Relaxed structures from a DFT study of the Al-terminated θ-CuAl2(110) / 4 atomic planes of W2N (fcc metal with ordered N in half of its octahedral holes)(001) / Al-terminated θ-CuAl2(110) junction

They can include metastable forms and reference structures, such as a clean host or a free molecule. Learned potentials proposed many of the starting structures, and made any amorphous part.

The stack (Al104Cu62N24W48), relaxed in r2SCAN under constraints:
238
Lattice="8.43 0 0 -4.0688 12.4122 0 0 0 45" pbc="T T F"
Al 7.708 1.845 6.5
Al 3.522 4.328 6.5
Al -0.663 6.81 6.5
Al 3.581 9.293 6.5
Al -0.605 11.775 6.5
Cu 5.586 0.604 7.246
Cu 3.493 1.845 7.239
Cu 1.4 3.086 7.246
Cu -0.693 4.328 7.239
Cu 5.644 5.569 7.246
Cu 3.552 6.81 7.239
Cu 1.459 8.051 7.246
Cu -0.634 9.293 7.239
Cu -2.727 10.534 7.246
Cu 3.61 11.775 7.239
Al 1.371 0.604 7.984
Al 5.615 3.086 7.984
Al 1.429 5.569 7.984
Al 5.674 8.051 7.984
Al 1.488 10.534 7.984
Al 4.137 0.547 9.339
Al 7.035 0.661 9.339
Al -0.049 3.03 9.339
Al 2.849 3.143 9.339
Al 4.195 5.512 9.339
Al -1.336 5.626 9.339
Al 0.01 7.995 9.339
Al 2.908 8.108 9.339
Al 4.254 10.477 9.339
Al -1.278 10.59 9.339
Al 1.371 0.604 10.694
Al 5.615 3.086 10.694
Al 1.429 5.569 10.694
Al 5.674 8.051 10.694
Al 1.488 10.534 10.694
Cu 5.563 0.598 11.423
Cu 5.663 5.583 11.434
Cu 3.551 6.796 11.431
Cu 1.438 8.024 11.421
Cu -0.639 9.281 11.44
Cu -2.709 10.563 11.436
Cu 3.618 11.804 11.446
Cu 3.471 1.806 11.48
Cu 1.398 3.08 11.471
Cu -0.68 4.357 11.476
Al 3.575 9.297 11.868
Al 7.686 1.86 11.997
Al 3.539 4.314 11.973
Al -0.657 6.816 12.224
Al -0.58 11.738 12.241
Al 2.059 6.8 13.515
Al 4.986 6.765 13.548
Al -2.011 9.268 13.518
Al 0.751 9.371 13.519
Al 2.119 11.742 13.51
Al -3.329 11.809 13.533
Al 4.93 1.928 13.552
Al 0.705 4.331 13.628
Al 6.328 4.295 13.593
Al 2.122 1.892 13.65
Al 3.638 9.245 14.377
Al 7.732 1.965 14.578
Al 3.567 4.287 14.556
Al -0.768 6.762 14.891
Al -0.617 11.82 14.946
Cu 3.61 11.534 15.507
Cu 5.639 0.692 15.599
Cu 3.509 6.911 15.585
Cu 1.43 8.229 15.634
Cu 5.629 5.507 15.747
Cu 5.664 8.039 15.652
Cu -2.694 10.464 15.683
Cu 1.393 0.57 15.755
Cu 3.513 1.872 15.919
Al 1.4 5.706 15.944
Cu -0.668 4.28 15.98
Al 1.528 10.699 16.219
Al 5.616 3.069 16.336
Al -0.697 9.202 16.268
Al 1.405 3.001 16.353
Al 7.689 0.983 16.95
Cu 3.505 4.807 16.851
Al 3.625 9.096 16.906
W -0.718 6.902 17.597
W -0.776 11.459 17.617
N 1.269 11.222 18.248
N 1.387 2.931 18.418
N 5.573 2.952 18.389
N 1.307 7.035 18.439
N 5.731 7.07 18.424
W 1.297 9.06 18.414
W -2.527 9.154 18.364
W 3.537 11.226 18.412
W 5.523 0.85 18.49
W -0.717 3 18.533
W 5.69 5.046 18.511
W 3.542 6.979 18.452
N -2.695 11.21 18.517
W 1.396 0.827 18.563
W 3.473 2.927 18.567
W 1.382 5.027 18.577
W -0.646 9.128 20.149
W 3.538 9.129 20.129
W 3.464 0.809 20.238
W 7.673 0.866 20.262
W 3.521 4.983 20.295
W -0.703 5.051 20.282
W 1.55 11.173 20.346
W 1.429 2.922 20.537
W 5.637 2.919 20.511
W 1.488 7.062 20.541
W 5.7 7.065 20.526
N -0.616 7.114 20.609
N 3.601 7.071 20.581
W -2.673 11.205 20.607
N -0.562 11.156 20.615
N 3.641 11.187 20.571
N -0.692 2.943 20.664
N 3.541 2.887 20.723
N -0.576 9.106 22.322
N 3.621 9.163 22.263
W 1.405 0.845 22.379
N 3.521 0.863 22.415
N 7.724 0.894 22.371
N -0.653 4.936 22.377
N 3.56 4.978 22.405
W 5.673 4.988 22.446
W -2.697 9.127 22.449
W 1.462 4.984 22.46
W 1.525 9.131 22.475
W 5.612 0.877 22.639
W -0.565 6.999 22.704
W 3.641 7.066 22.691
W -0.511 11.183 22.724
W 3.698 11.241 22.748
W -0.622 2.922 22.837
W 3.624 2.921 22.857
W 5.78 7.023 24.41
W 3.688 9.122 24.42
W -2.664 11.222 24.422
N 1.427 0.84 24.469
N 5.856 5.015 24.548
W 3.62 5.071 24.535
W 1.472 7.004 24.475
W -0.551 9.049 24.453
W 1.638 11.2 24.496
W 3.625 0.823 24.574
W 1.259 2.895 24.622
W 5.864 2.99 24.572
N 1.431 4.979 24.562
N -2.655 9.118 24.568
N 1.588 9.097 24.597
N 5.893 0.827 24.738
W 7.938 0.59 25.368
W -0.55 5.146 25.389
Al -0.527 11.066 26.036
Al 3.537 2.953 26.08
Cu 3.657 7.244 26.136
Al -2.673 9.047 26.633
Al 1.545 8.979 26.65
Al -0.571 2.846 26.718
Al 5.634 1.348 26.766
Al 5.762 6.342 27.042
Cu -0.6 7.767 27.003
Cu 3.649 10.172 27.071
Cu 1.533 6.541 27.239
Cu -2.661 11.477 27.23
Cu 1.426 1.583 27.303
Cu 1.498 4.008 27.334
Cu 5.731 3.818 27.352
Cu 3.653 5.138 27.402
Cu 1.523 11.355 27.387
Cu 3.552 0.514 27.479
Al 7.779 0.227 28.039
Al -0.5 5.286 28.095
Al 3.596 7.76 28.431
Al -0.569 10.082 28.406
Al 3.525 2.804 28.609
Al 5.042 10.156 29.336
Al 2.177 5.283 29.438
Al -1.972 7.717 29.357
Al 0.835 7.753 29.394
Al 2.233 10.12 29.433
Al 2.062 0.239 29.452
Al 5.044 0.305 29.476
Al 6.412 2.676 29.466
Al 0.745 2.78 29.468
Al 5.105 5.248 29.471
Al 7.743 0.308 30.745
Al -0.609 5.23 30.761
Al 3.624 7.731 31.014
Al -0.522 10.185 30.987
Al 3.589 2.748 31.118
Cu 3.545 0.242 31.54
Cu 1.443 1.483 31.55
Cu -0.628 2.765 31.546
Cu -0.586 7.689 31.51
Cu -2.665 8.966 31.515
Cu 3.692 10.24 31.506
Cu 5.726 4.022 31.565
Cu 3.612 5.249 31.556
Cu 1.5 6.463 31.552
Cu 1.6 11.447 31.563
Al 5.676 1.512 32.292
Al 1.49 3.994 32.292
Al 5.734 6.477 32.292
Al 1.549 8.959 32.292
Al -2.637 11.442 32.292
Al 0.012 1.455 33.647
Al 2.91 1.569 33.647
Al 4.256 3.938 33.647
Al -1.276 4.051 33.647
Al 0.07 6.42 33.647
Al 2.968 6.534 33.647
Al 4.315 8.903 33.647
Al -1.217 9.016 33.647
Al 0.129 11.385 33.647
Al 3.027 11.499 33.647
Al 5.676 1.512 35.001
Al 1.49 3.994 35.001
Al 5.734 6.477 35.001
Al 1.549 8.959 35.001
Al -2.637 11.442 35.001
Cu 3.554 0.271 35.747
Cu 1.461 1.512 35.74
Cu -0.632 2.753 35.747
Cu 5.705 3.994 35.74
Cu 3.612 5.236 35.747
Cu 1.519 6.477 35.74
Cu -0.573 7.718 35.747
Cu -2.666 8.959 35.74
Cu 3.671 10.201 35.747
Cu 1.578 11.442 35.74
Al 7.769 0.271 36.486
Al 3.583 2.753 36.486
Al -0.603 5.236 36.486
Al 3.642 7.718 36.486
Al -0.544 10.201 36.486

The stack (Al104Cu62N24W48), relaxed in r2SCAN under constraints:
238
Lattice="8.43 0 0 -4.0688 12.4122 0 0 0 45" pbc="T T F"
Al 7.708 1.845 6.5
Al 3.522 4.328 6.5
Al -0.663 6.81 6.5
Al 3.581 9.293 6.5
Al -0.605 11.775 6.5
Cu 5.586 0.604 7.246
Cu 3.493 1.845 7.239
Cu 1.4 3.086 7.246
Cu -0.693 4.328 7.239
Cu 5.644 5.569 7.246
Cu 3.552 6.81 7.239
Cu 1.459 8.051 7.246
Cu -0.634 9.293 7.239
Cu -2.727 10.534 7.246
Cu 3.61 11.775 7.239
Al 1.371 0.604 7.984
Al 5.615 3.086 7.984
Al 1.429 5.569 7.984
Al 5.674 8.051 7.984
Al 1.488 10.534 7.984
Al 4.137 0.547 9.339
Al 7.035 0.661 9.339
Al -0.049 3.03 9.339
Al 2.849 3.143 9.339
Al 4.195 5.512 9.339
Al -1.336 5.626 9.339
Al 0.01 7.995 9.339
Al 2.908 8.108 9.339
Al 4.254 10.477 9.339
Al -1.278 10.59 9.339
Al 1.371 0.604 10.694
Al 5.615 3.086 10.694
Al 1.429 5.569 10.694
Al 5.674 8.051 10.694
Al 1.488 10.534 10.694
Cu 5.562 0.595 11.424
Cu 5.663 5.583 11.43
Cu 3.551 6.799 11.43
Cu 1.437 8.026 11.42
Cu -0.639 9.283 11.443
Cu -2.707 10.564 11.44
Cu 3.62 11.805 11.447
Cu 3.472 1.803 11.481
Cu 1.398 3.078 11.472
Cu -0.679 4.357 11.475
Al 3.575 9.299 11.865
Al 7.685 1.86 11.998
Al 3.54 4.315 11.965
Al -0.657 6.816 12.219
Al -0.579 11.737 12.262
Al 2.055 6.794 13.51
Al 4.987 6.762 13.543
Al -2.008 9.271 13.524
Al 0.753 9.376 13.522
Al 2.125 11.739 13.513
Al -3.328 11.8 13.54
Al 2.124 1.887 13.648
Al 4.933 1.924 13.551
Al 0.702 4.322 13.629
Al 6.327 4.291 13.585
Al 3.636 9.238 14.374
Al 3.569 4.29 14.547
Al 7.738 1.958 14.578
Al -0.766 6.751 14.882
Al -0.617 11.818 14.988
Cu 3.613 11.519 15.517
Cu 5.648 0.691 15.596
Cu 3.51 6.902 15.577
Cu 5.662 8.036 15.645
Cu 1.436 8.226 15.626
Cu 1.388 0.573 15.744
Cu 5.634 5.504 15.74
Cu -2.683 10.464 15.702
Cu 3.511 1.887 15.892
Al 1.401 5.699 15.939
Cu -0.662 4.268 15.979
Al 1.523 10.705 16.232
Al 5.618 3.067 16.309
Al -0.694 9.18 16.263
Al 1.406 2.992 16.379
Cu 3.5 4.802 16.844
Al 3.62 9.085 16.899
Al 7.695 0.973 16.952
W -0.704 6.875 17.577
W -0.775 11.366 17.699
N 1.282 11.225 18.274
N 5.578 2.957 18.357
N 1.303 7.03 18.427
W 3.534 6.971 18.45
N 5.742 7.073 18.416
W -2.546 9.144 18.369
W 1.293 9.051 18.407
W 3.553 11.208 18.427
W 1.397 0.834 18.548
W 5.531 0.846 18.496
N 1.388 2.929 18.453
W -0.733 2.992 18.541
W 5.697 5.057 18.498
N -2.712 11.211 18.526
W 3.496 2.921 18.551
W 1.381 5.015 18.576
W -0.643 9.14 20.134
W 3.543 9.108 20.138
W 7.636 0.867 20.24
W -0.714 5.048 20.245
W 3.499 0.812 20.265
W 3.539 4.977 20.304
W 1.57 11.193 20.372
W 5.637 2.916 20.484
W 1.489 7.072 20.523
W 5.696 7.07 20.517
W 1.425 2.917 20.563
N -0.624 7.104 20.58
N 3.599 7.067 20.593
W -2.674 11.217 20.606
N -0.57 11.156 20.575
N 3.667 11.183 20.591
N -0.682 2.941 20.7
N 3.529 2.89 20.682
N 3.631 9.112 22.276
N -0.58 9.163 22.294
W 5.623 0.837 22.37
N 3.519 0.897 22.401
N 7.712 0.87 22.385
N 3.573 4.949 22.396
N -0.65 4.986 22.383
W 1.524 9.136 22.413
W 1.46 4.981 22.453
W 5.684 4.983 22.459
W -2.688 9.137 22.492
W 1.379 0.86 22.604
W 3.663 7.005 22.731
W -0.59 7.076 22.672
W -0.55 11.241 22.711
W 3.743 11.186 22.736
W -0.594 2.946 22.838
W 3.591 2.913 22.843
W 1.568 7.038 24.4
W -0.547 9.132 24.425
W 3.682 9.061 24.435
W 1.552 11.219 24.428
N 5.661 0.842 24.45
W 7.826 0.845 24.549
N 1.646 5.023 24.549
W -0.585 5.082 24.526
W 5.682 6.996 24.478
N 1.561 9.124 24.523
W -2.582 11.207 24.48
W 5.495 2.91 24.607
W 1.656 3.002 24.569
N 5.637 4.98 24.56
N -2.629 9.096 24.619
N 1.667 0.828 24.701
W 3.724 0.688 25.276
W 3.653 5.178 25.399
Al 3.684 11.08 26.024
Al -0.671 2.968 26.077
Cu -0.551 7.252 26.132
Al 1.544 9.061 26.597
Al 1.426 1.347 26.744
Al 3.644 2.872 26.713
Al -2.669 8.985 26.667
Al 1.548 6.354 27.037
Cu 3.612 7.784 26.996
Cu -0.561 10.164 27.085
Cu 5.745 6.549 27.236
Cu 1.561 11.479 27.232
Cu 5.632 1.589 27.274
Cu 5.718 4.017 27.331
Cu 1.513 3.827 27.35
Cu -0.56 5.151 27.4
Cu -2.698 11.361 27.38
Cu 7.766 0.534 27.459
Al 3.566 0.235 27.988
Al 3.715 5.301 28.094
Al -0.619 7.762 28.43
Al 3.642 10.094 28.398
Al -0.686 2.815 28.603
Al 2.248 7.73 29.347
Al 0.826 10.165 29.328
Al 6.279 0.252 29.436
Al 6.393 5.29 29.434
Al 5.053 7.762 29.391
Al -1.983 10.128 29.425
Al 0.825 0.313 29.462
Al 2.197 2.677 29.455
Al 4.958 2.781 29.452
Al 0.895 5.258 29.466
Al 3.531 0.316 30.714
Al 3.609 5.236 30.757
Al -0.588 7.737 31.012
Al 3.697 10.192 30.978
Al -0.623 2.753 31.111
Cu 7.761 0.247 31.529
Cu 5.659 1.489 31.536
Cu 3.591 2.77 31.533
Cu -0.599 5.253 31.546
Cu 5.718 6.47 31.547
Cu 3.63 7.696 31.501
Cu 1.553 8.974 31.504
Cu -0.52 10.249 31.495
Cu 1.514 4.026 31.556
Cu -2.611 11.458 31.551
Al 1.464 1.519 32.282
Al 5.708 4.001 32.282
Al 1.523 6.484 32.282
Al -2.663 8.966 32.282
Al 1.581 11.448 32.282
Al 4.23 1.462 33.637
Al 7.128 1.575 33.637
Al 0.044 3.944 33.637
Al 2.942 4.058 33.637
Al 4.289 6.427 33.637
Al -1.243 6.54 33.637
Al 0.103 8.909 33.637
Al 3.001 9.023 33.637
Al 4.347 11.392 33.637
Al -1.185 11.505 33.637
Al 1.464 1.519 34.991
Al 5.708 4.001 34.991
Al 1.523 6.484 34.991
Al -2.663 8.966 34.991
Al 1.581 11.448 34.991
Cu 7.772 0.278 35.737
Cu 5.679 1.519 35.73
Cu 3.586 2.76 35.737
Cu 1.493 4.001 35.73
Cu -0.6 5.242 35.737
Cu 5.738 6.484 35.73
Cu 3.645 7.725 35.737
Cu 1.552 8.966 35.73
Cu -0.541 10.207 35.737
Cu -2.634 11.448 35.73
Al 3.557 0.278 36.476
Al -0.629 2.76 36.476
Al 3.615 5.242 36.476
Al -0.57 7.725 36.476
Al 3.674 10.207 36.476

The stack (Al104Cu62N24W48), relaxed in r2SCAN under constraints:
238
Lattice="8.43 0 0 -4.0688 12.4122 0 0 0 45" pbc="T T F"
Al 4.975 0.65 6.5
Al 0.789 3.132 6.5
Al 5.034 5.614 6.5
Al 0.848 8.097 6.5
Al -3.338 10.579 6.5
Cu 0.76 0.65 7.239
Cu 7.097 1.891 7.246
Cu 5.004 3.132 7.239
Cu 2.911 4.373 7.246
Cu 0.819 5.614 7.239
Cu -1.274 6.856 7.246
Cu 5.063 8.097 7.239
Cu 2.97 9.338 7.246
Cu 0.877 10.579 7.239
Cu -1.216 11.82 7.246
Al 2.882 1.891 7.984
Al -1.304 4.373 7.984
Al 2.941 6.856 7.984
Al -1.245 9.338 7.984
Al 2.999 11.82 7.984
Al 5.648 1.834 9.339
Al 0.116 1.947 9.339
Al 1.462 4.316 9.339
Al 4.361 4.43 9.339
Al 5.707 6.799 9.339
Al 0.175 6.912 9.339
Al 1.521 9.281 9.339
Al 4.419 9.395 9.339
Al -2.665 11.764 9.339
Al 0.233 11.877 9.339
Al 2.882 1.891 10.694
Al -1.304 4.373 10.694
Al 2.941 6.856 10.694
Al -1.245 9.338 10.694
Al 2.999 11.82 10.694
Cu 0.75 0.619 11.447
Cu 7.077 1.861 11.439
Cu 5.01 3.142 11.443
Cu 2.933 4.398 11.42
Cu 0.819 5.626 11.43
Cu -1.293 6.842 11.43
Cu -1.192 11.829 11.424
Cu 5.049 8.068 11.475
Cu 2.972 9.346 11.472
Cu 0.899 10.621 11.481
Al 0.795 3.125 11.865
Al 0.83 8.109 11.965
Al -3.315 10.564 11.997
Al 5.027 5.608 12.219
Al 4.949 0.688 12.26
Al 7.698 0.624 13.54
Al 2.245 0.685 13.513
Al 3.617 3.049 13.521
Al 6.378 3.154 13.524
Al 2.315 5.63 13.51
Al -0.617 5.662 13.543
Al -1.957 8.134 13.586
Al 3.668 8.102 13.629
Al -0.563 10.5 13.551
Al 2.246 10.537 13.648
Al 0.734 3.186 14.374
Al 0.802 8.135 14.547
Al -3.368 10.467 14.577
Al 5.136 5.672 14.882
Al 4.987 0.607 14.985
Cu 0.757 0.904 15.517
Cu 2.934 4.198 15.626
Cu -1.292 4.389 15.645
Cu 0.861 5.521 15.577
Cu -1.277 11.733 15.596
Cu 7.054 1.961 15.701
Cu -1.264 6.92 15.74
Cu 2.982 11.851 15.745
Al 2.97 6.725 15.939
Cu 0.859 10.54 15.894
Cu 5.032 8.157 15.978
Al 2.847 1.719 16.231
Al 5.065 3.243 16.263
Al -1.248 9.357 16.309
Al 2.964 9.432 16.378
Cu 0.87 7.621 16.845
Al 0.75 3.338 16.899
Al -3.324 11.45 16.952
W 5.075 5.548 17.577
W 5.147 1.054 17.696
N 3.09 1.198 18.273
W 0.818 1.215 18.427
W 6.916 3.279 18.369
W 3.077 3.372 18.408
N -1.372 5.349 18.416
N 3.067 5.393 18.428
N -1.207 9.466 18.357
N 7.083 1.212 18.525
W 0.836 5.452 18.45
W -1.326 7.366 18.498
W 5.104 9.431 18.54
N 2.982 9.494 18.453
W -1.16 11.577 18.495
W 2.974 11.589 18.548
W 2.99 7.408 18.577
W 0.874 9.502 18.551
W 0.828 3.315 20.138
W 5.013 3.283 20.134
W 5.085 7.375 20.245
W -3.265 11.556 20.24
W 0.831 7.446 20.304
W 0.871 11.611 20.265
W 2.801 1.23 20.371
W -1.323 5.353 20.517
W 2.883 5.351 20.523
W -1.265 9.507 20.484
N 0.705 1.24 20.591
W 7.046 1.207 20.606
N 4.942 1.266 20.576
N 4.996 5.319 20.58
N 0.773 5.356 20.593
W 2.947 9.506 20.563
N 0.843 9.533 20.682
N 5.054 9.482 20.7
N 0.741 3.311 22.276
N 4.952 3.26 22.295
W 2.847 3.287 22.413
N 5.022 7.437 22.383
N 0.798 7.474 22.396
N 0.853 11.527 22.4
N -3.34 11.553 22.385
W -1.251 11.586 22.37
W 7.06 3.286 22.492
W -1.312 7.44 22.459
W 2.912 7.442 22.453
W 2.993 11.563 22.605
W 0.629 1.237 22.736
W 4.923 1.182 22.711
W 4.963 5.347 22.672
W 0.709 5.418 22.731
W 0.782 9.511 22.842
W 4.967 9.478 22.838
W 2.821 1.204 24.428
W 4.92 3.291 24.425
W 0.691 3.362 24.436
W 2.805 5.385 24.399
W 6.954 1.216 24.481
N 2.812 3.299 24.523
W -1.31 5.427 24.478
W 4.958 7.341 24.526
N 2.727 7.4 24.548
W -3.454 11.578 24.549
N -1.288 11.581 24.451
N 7.001 3.327 24.619
N -1.264 7.444 24.56
W 2.717 9.421 24.568
W -1.121 9.514 24.607
N 2.705 11.595 24.703
W 0.648 11.739 25.28
W 0.72 7.244 25.399
Al 0.689 1.343 26.024
Cu 4.924 5.172 26.131
Al 5.044 9.455 26.077
Al 2.83 3.361 26.598
Al 7.041 3.437 26.667
Al 0.729 9.55 26.713
Al 2.947 11.074 26.745
Cu 0.761 4.637 26.997
Al 2.824 6.068 27.036
Cu 4.935 2.253 27.081
Cu 2.812 0.942 27.232
Cu -1.373 5.873 27.236
Cu -1.344 8.405 27.331
Cu 2.86 8.595 27.35
Cu -1.26 10.832 27.275
Cu 7.071 1.06 27.38
Cu 4.933 7.272 27.399
Cu -3.393 11.889 27.459
Al 0.806 12.186 27.99
Al 0.658 7.121 28.094
Al 0.732 2.327 28.398
Al 4.992 4.658 28.428
Al 5.06 9.608 28.602
Al 3.548 2.256 29.327
Al 2.125 4.691 29.347
Al 6.356 2.293 29.425
Al -0.68 4.66 29.39
Al -2.02 7.132 29.433
Al -1.905 12.17 29.436
Al 3.478 7.163 29.466
Al -0.585 9.64 29.452
Al 2.176 9.744 29.455
Al 3.548 12.108 29.462
Al 0.843 12.105 30.715
Al 0.764 7.185 30.757
Al 0.676 2.229 30.978
Al 4.962 4.684 31.01
Al 4.996 9.668 31.111
Cu 4.893 2.172 31.495
Cu 2.82 3.447 31.504
Cu 0.743 4.725 31.5
Cu -1.345 5.951 31.546
Cu 4.973 7.167 31.546
Cu 0.783 9.651 31.533
Cu -1.286 10.932 31.536
Cu -3.388 12.173 31.529
Cu 6.984 0.963 31.551
Cu 2.859 8.395 31.556
Al 2.792 0.972 32.282
Al 7.037 3.455 32.282
Al 2.851 5.937 32.282
Al -1.335 8.42 32.282
Al 2.909 10.902 32.282
Al 5.558 0.916 33.637
Al 0.026 1.029 33.637
Al 1.373 3.398 33.637
Al 4.271 3.512 33.637
Al 5.617 5.881 33.637
Al 0.085 5.994 33.637
Al 1.431 8.363 33.637
Al 4.329 8.476 33.637
Al -2.755 10.845 33.637
Al 0.143 10.959 33.637
Al 2.792 0.972 34.991
Al 7.037 3.455 34.991
Al 2.851 5.937 34.991
Al -1.335 8.42 34.991
Al 2.909 10.902 34.991
Cu 7.007 0.972 35.73
Cu 4.914 2.214 35.737
Cu 2.822 3.455 35.73
Cu 0.729 4.696 35.737
Cu -1.364 5.937 35.73
Cu 4.973 7.178 35.737
Cu 2.88 8.42 35.73
Cu 0.787 9.661 35.737
Cu -1.306 10.902 35.73
Cu -3.399 12.143 35.737
Al 0.699 2.214 36.476
Al 4.944 4.696 36.476
Al 0.758 7.178 36.476
Al 5.002 9.661 36.476
Al 0.816 12.143 36.476

The stack (Al106Cu63N24W48), relaxed in r2SCAN under constraints:
241
Lattice="8.43 0 0 -4.0688 12.4122 0 0 0 45" pbc="T T F"
Al 0.578 2.017 6.5
Al 4.823 4.499 6.5
Al 0.637 6.982 6.5
Al 4.881 9.464 6.5
Al 0.695 11.947 6.5
Cu 6.886 0.776 7.246
Cu 4.794 2.017 7.239
Cu 2.701 3.258 7.246
Cu 0.608 4.499 7.239
Cu -1.485 5.74 7.246
Cu 4.852 6.982 7.239
Cu 2.759 8.223 7.246
Cu 0.666 9.464 7.239
Cu -1.427 10.705 7.246
Cu -3.52 11.947 7.239
Al 2.671 0.776 7.984
Al 6.916 3.258 7.984
Al 2.73 5.74 7.984
Al -1.456 8.223 7.984
Al 2.788 10.705 7.984
Al 5.437 0.719 9.339
Al -0.095 0.832 9.339
Al 1.252 3.201 9.339
Al 4.15 3.315 9.339
Al 5.496 5.684 9.339
Al -0.036 5.797 9.339
Al 1.31 8.166 9.339
Al 4.208 8.28 9.339
Al -2.876 10.649 9.339
Al 0.022 10.762 9.339
Al 2.671 0.776 10.694
Al 6.916 3.258 10.694
Al 2.73 5.74 10.694
Al -1.456 8.223 10.694
Al 2.788 10.705 10.694
Cu 6.897 0.802 11.394
Cu 4.782 2.02 11.422
Cu 2.678 3.231 11.438
Cu 0.613 4.505 11.446
Cu 4.856 6.987 11.437
Cu 2.763 8.22 11.411
Cu 0.673 9.454 11.431
Cu -3.521 11.946 11.428
Cu -1.474 5.781 11.468
Cu -1.425 10.669 11.474
Al 4.816 4.496 12.045
Al 0.715 11.957 12.033
Al 4.861 9.437 12.131
Al 0.551 2.016 12.248
Al 0.661 7.011 12.159
Al -0.976 4.334 13.427
Al 3.344 11.859 13.434
Al -1.989 12.049 13.434
Al 2.185 4.651 13.462
Al 6.181 1.963 13.588
Al 3.384 2.075 13.61
Al -2.138 6.96 13.631
Al 3.485 7.011 13.618
Al -0.717 9.451 13.603
Al 2.11 9.471 13.582
Al 4.818 4.448 14.675
Al 0.738 12.043 14.651
Al 0.711 7.144 14.803
Al 4.901 9.288 14.769
Al 0.638 1.974 14.97
Cu 0.53 4.691 15.214
Cu -3.524 11.684 15.242
Cu 2.654 0.657 15.739
Cu 2.64 3.36 15.736
Cu 0.687 9.857 15.707
Cu 6.943 0.72 15.798
Cu 4.955 6.63 15.807
Cu 2.821 8.231 15.909
Cu -1.388 8.281 15.874
Al 4.733 2.026 16.093
Al 7.096 3.289 16.224
Al 2.581 5.75 16.468
Al -1.568 10.686 16.632
Al 2.934 10.696 16.62
Al -1.142 5.961 16.769
Cu 4.887 4.297 17.131
Cu 0.696 12.221 17.098
Al 0.629 0.301 17.318
Al 0.729 8.147 17.322
Al 4.969 8.483 17.31
Cu 0.752 4.115 17.443
N 2.873 10.431 18.819
N -1.385 6.252 18.928
N 2.847 6.254 18.911
N -1.327 10.419 18.936
N 2.798 2.14 18.973
W 4.877 2.15 19.027
N 6.982 2.138 18.99
W 4.929 6.248 18.985
W 0.779 10.411 18.986
W 4.989 10.481 19.027
W 2.776 0.091 19.078
W 6.963 0.11 19.082
W 2.838 4.177 19.095
W 7.016 4.168 19.089
W 0.756 6.217 19.071
W -1.354 8.34 19.091
W 2.863 8.334 19.058
W 0.696 2.15 19.15
W 0.747 8.342 20.784
W 4.941 8.346 20.771
W 0.625 0.066 20.873
W 4.869 0.067 20.852
W 0.694 4.206 20.891
W 4.916 4.203 20.861
W -1.316 6.248 21.047
W 2.89 6.265 21.042
W -1.274 10.431 21.046
W 2.933 10.44 20.974
W 2.811 2.123 21.115
N 4.939 2.132 21.137
W 7.087 2.132 21.107
N 5.001 6.291 21.135
N 0.785 6.279 21.203
N -3.386 10.408 21.198
N 0.825 10.399 21.153
N 0.737 2.131 21.309
N 5.035 8.333 22.888
N 0.819 8.369 22.89
N 0.69 0.074 23.009
N 4.917 0.088 22.973
W 7.012 0.054 22.97
W -1.353 4.188 23.032
N 0.742 4.2 23.001
N 4.97 4.182 22.964
W 2.925 8.338 23.039
W 2.863 4.191 23.063
W -1.283 8.34 23.085
W 2.806 0.089 23.197
W 5.031 2.136 23.297
W 5.113 6.226 23.306
W 0.873 6.279 23.321
W -3.232 10.405 23.348
W 0.909 10.447 23.346
W 0.86 2.145 23.454
W 3.025 6.247 24.996
W 0.921 8.344 25.029
W 5.132 8.27 25.035
W 3.006 10.434 25.014
N 7.066 0.058 25.057
N -1.351 4.18 25.136
W 0.895 4.282 25.128
W -1.302 6.203 25.064
N 3.021 8.335 25.145
W -1.131 10.422 25.081
W 0.838 0.048 25.158
W 6.88 2.111 25.172
W 3.152 2.198 25.152
N 3.121 4.228 25.151
N -1.169 8.309 25.198
N 3.129 0.051 25.294
W 5.113 4.38 25.993
W 1.094 12.196 25.967
Al -3.29 10.286 26.626
Al 0.762 2.172 26.651
Cu 0.898 6.457 26.728
Al -1.213 8.193 27.244
Al 3.004 8.267 27.207
Al 5.094 2.059 27.312
Al 2.864 0.569 27.35
Al 3 5.563 27.637
Cu 5.071 6.988 27.597
Cu 0.895 9.373 27.682
Cu -1.229 5.754 27.829
Cu 3.009 10.692 27.822
Cu 7.091 0.799 27.887
Cu 2.971 3.038 27.941
Cu 7.163 3.223 27.917
Cu 0.89 4.35 27.987
Cu -1.229 10.578 27.962
Cu -3.282 12.148 28.062
Al 0.947 11.852 28.632
Al 5.167 4.503 28.689
Al 0.828 6.971 29.025
Al 5.099 9.304 28.998
Al 0.767 2.025 29.184
Al 3.703 6.93 29.948
Al 2.283 9.37 29.928
Al -0.583 4.494 30.027
Al -1.92 6.971 29.985
Al -0.524 9.34 30.019
Al 3.666 11.867 30.04
Al 3.649 1.889 30.057
Al 6.415 1.994 30.055
Al 2.342 4.461 30.06
Al -1.787 11.933 30.061
Al 0.923 11.932 31.335
Al 5.069 4.442 31.353
Al 0.873 6.942 31.608
Al 5.159 9.398 31.577
Al 0.838 1.961 31.697
Cu 7.121 0.699 32.137
Cu 5.049 1.977 32.134
Cu 0.859 4.461 32.145
Cu -1.253 5.676 32.142
Cu 5.091 6.902 32.098
Cu 3.014 8.18 32.1
Cu 0.938 9.452 32.096
Cu -3.277 11.867 32.127
Cu 2.973 3.235 32.153
Cu -1.152 10.662 32.15
Al 2.924 0.724 32.879
Al 7.168 3.207 32.879
Al 2.983 5.689 32.879
Al -1.203 8.172 32.879
Al 3.041 10.654 32.879
Al 5.69 0.668 34.234
Al 0.158 0.781 34.234
Al 1.504 3.15 34.234
Al 4.403 3.264 34.234
Al 5.749 5.633 34.234
Al 0.217 5.746 34.234
Al 1.563 8.115 34.234
Al 4.461 8.228 34.234
Al -2.623 10.598 34.234
Al 0.275 10.711 34.234
Al 2.924 0.724 35.588
Al 7.168 3.207 35.588
Al 2.983 5.689 35.588
Al -1.203 8.172 35.588
Al 3.041 10.654 35.588
Cu 7.139 0.724 36.327
Cu 5.046 1.966 36.334
Cu 2.953 3.207 36.327
Cu 0.861 4.448 36.334
Cu -1.232 5.689 36.327
Cu 5.105 6.931 36.334
Cu 3.012 8.172 36.327
Cu 0.919 9.413 36.334
Cu -1.174 10.654 36.327
Cu -3.267 11.895 36.334
Al 0.831 1.966 37.073
Al 5.076 4.448 37.073
Al 0.89 6.931 37.073
Al 5.134 9.413 37.073
Al 0.948 11.895 37.073
